Relaxed structures from a DFT study of the aqueous equilibrium [Au(H2O)2]⁺ + C2H4NO2⁻ ⇌ [Au(C2H4NO2)(H2O)] + H2O; ligand, in any protonation state: glycinate

They can include metastable forms and fragments. Learned potentials proposed many of the starting structures.

A dissolved species (1 Au, 2 C, 6 H, 1 N and 3 O atoms, singlet), relaxed in B3LYP-D4 in a continuum of water:
13
pbc="F F F"
Au -0.911 0.155 1.436
N -0.327 0.293 -0.519
C 0.964 -0.344 -0.877
C 1.315 -0.208 -2.369
O 0.502 0.391 -3.119
O 2.41 -0.725 -2.716
H -0.293 1.286 -0.774
H -1.068 -0.104 -1.107
H 0.917 -1.41 -0.616
H 1.763 0.112 -0.277
O -1.488 -0.015 3.444
H -1.355 0.809 3.946
H -2.43 -0.24 3.548

A dissolved species (1 Au, 2 C, 6 H, 1 N and 3 O atoms, singlet), relaxed in B3LYP-D4 in a continuum of water:
13
pbc="F F F"
Au 0.793 2.056 -0.992
N -0.329 0.718 0.134
C 0.142 -0.676 0.145
C -0.741 -1.575 0.983
O -1.727 -1.2 1.587
O -0.309 -2.834 0.98
H -0.371 1.072 1.096
H -1.296 0.748 -0.207
H 1.167 -0.722 0.541
H 0.17 -1.069 -0.882
O 1.914 3.37 -2.027
H 1.484 3.502 -2.886
H -0.897 -3.39 1.528

A dissolved species (1 Au, 2 C, 6 H, 1 N and 3 O atoms, singlet), relaxed in B3LYP-D4 in a continuum of water:
13
pbc="F F F"
Au -0.934 0.324 1.095
N -0.64 0.076 -0.918
C 0.496 -0.781 -1.338
C 1.866 -0.147 -1.054
O 1.905 1.084 -0.797
O 2.855 -0.922 -1.142
H -0.515 1.01 -1.326
H -1.507 -0.296 -1.32
H 0.43 -0.948 -2.426
H 0.418 -1.756 -0.842
O -1.215 0.548 3.16
H -1.03 1.454 3.468
H -2.128 0.355 3.439

A dissolved species (1 Au, 2 C, 6 H, 1 N and 3 O atoms, singlet), relaxed in B3LYP-D4 in a continuum of water:
13
pbc="F F F"
Au -0.945 1.034 -0.465
N -0.48 -0.371 0.951
C 0.95 -0.741 1.093
C 1.487 -1.535 -0.107
O 2.74 -1.642 -0.174
O 0.652 -2.043 -0.899
H -0.831 -0.038 1.855
H -1.017 -1.218 0.732
H 1.546 0.168 1.245
H 1.065 -1.376 1.987
O -1.38 2.49 -1.909
H -1.772 2.115 -2.718
H -2.015 3.157 -1.591

A dissolved species (1 Au, 2 C, 6 H, 1 N and 3 O atoms, singlet), relaxed in B3LYP-D4 in a continuum of water:
13
pbc="F F F"
Au -1.268 0.706 1.428
N 0.702 0.283 0.914
C 1.029 0.177 -0.52
C 0.393 -1.037 -1.153
O 0.46 -0.992 -2.481
O -0.093 -1.962 -0.532
H 1.289 1.021 1.316
H 0.988 -0.58 1.39
H 2.12 0.078 -0.661
H 0.706 1.084 -1.048
O -3.187 1.067 1.922
H -3.229 1.966 2.283
H 0.089 -1.812 -2.861

A dissolved species with 12 outer waters (1 Au, 2 C, 30 H, 1 N and 15 O atoms, singlet), relaxed in B3LYP-D4 in a continuum of water:
49
pbc="F F F"
Au -0.501 0.94 2.96
N -0.074 1.369 1.005
C 1.326 1.196 0.564
C 1.494 1.343 -0.952
O 0.745 2.127 -1.587
O 2.406 0.64 -1.485
H -0.404 2.316 0.774
H -0.66 0.704 0.472
H 1.679 0.206 0.871
H 1.962 1.95 1.054
O -0.991 0.375 4.891
H -1.572 1.053 5.341
H -1.532 -0.469 4.794
O -2.922 -1.591 1.696
H -2.344 -1.333 0.936
H -3.454 -2.331 1.368
O -1.434 -0.445 -4.746
H -2.151 -1.087 -4.854
H -0.62 -0.991 -4.583
O -1.744 1.013 -2.423
H -0.878 1.435 -2.247
H -1.631 0.521 -3.272
O -1.373 -0.837 -0.433
H -1.616 -0.23 -1.174
H -0.549 -1.287 -0.736
O 2.563 0.426 -4.188
H 2.139 1.194 -4.6
H 2.499 0.592 -3.212
O -0.712 4.084 -0.337
H -0.203 3.432 -0.876
H -1.615 4.042 -0.684
O 4.169 -0.879 -0.027
H 3.558 -0.302 -0.55
H 4.979 -0.936 -0.555
O 0.988 -1.9 -1.451
H 1.525 -1.083 -1.482
H 1.527 -2.504 -0.885
O 2.791 -3.246 0.146
H 2.507 -3.357 1.066
H 3.35 -2.429 0.145
O -2.293 -1.854 4.359
H -3.148 -1.961 4.802
H -2.507 -1.774 3.395
O -2.472 2.241 6.073
H -2.821 1.972 6.939
H -3.259 2.46 5.549
O 0.886 -1.788 -4.254
H 1.506 -1.022 -4.314
H 0.883 -1.998 -3.294

A dissolved species with 12 outer waters (1 Au, 2 C, 30 H, 1 N and 15 O atoms, singlet), relaxed in B3LYP-D4 in a continuum of water:
49
pbc="F F F"
Au 0.54 1.628 -1.411
N -0.613 -0.018 -0.936
C 0.002 -1.337 -1.135
C -0.9 -2.463 -0.673
O -2.078 -2.304 -0.386
O -0.279 -3.623 -0.625
H -0.831 0.093 0.074
H -1.503 0.028 -1.441
H 0.947 -1.395 -0.58
H 0.236 -1.499 -2.198
O 1.688 3.26 -1.74
H 1.313 3.779 -2.484
H -0.864 -4.352 -0.239
O 0.904 4.681 -4.074
H 1.773 4.496 -4.507
H 0.888 5.641 -3.945
O -3.705 -2.095 1.886
H -3.236 -2.141 1.027
H -4.607 -2.403 1.707
O 2.07 -3.333 1.223
H 1.505 -3.55 0.464
H 1.449 -2.871 1.839
O -1.857 -3.924 2.949
H -1.761 -4.53 2.186
H -2.586 -3.323 2.68
O 3.349 3.931 -5.116
H 3.703 3.496 -4.298
H 3.956 4.665 -5.295
O -3.287 0.417 2.94
H -3.543 -0.458 2.561
H -3.848 1.063 2.484
O 0.277 -2.126 2.918
H -0.083 -1.28 2.559
H -0.484 -2.752 2.931
O 4.048 2.681 -2.783
H 4.722 3.151 -2.27
H 3.176 2.884 -2.323
O -0.728 0.253 1.909
H -1.613 0.428 2.306
H -0.169 1.045 2.088
O -1.657 -5.514 0.565
H -2.533 -5.718 0.198
H -1.189 -6.365 0.596
O 1.009 2.35 2.357
H 1.197 3.105 1.743
H 0.976 2.744 3.241
O 1.637 4.416 0.655
H 0.949 5.098 0.647
H 1.643 4.04 -0.276
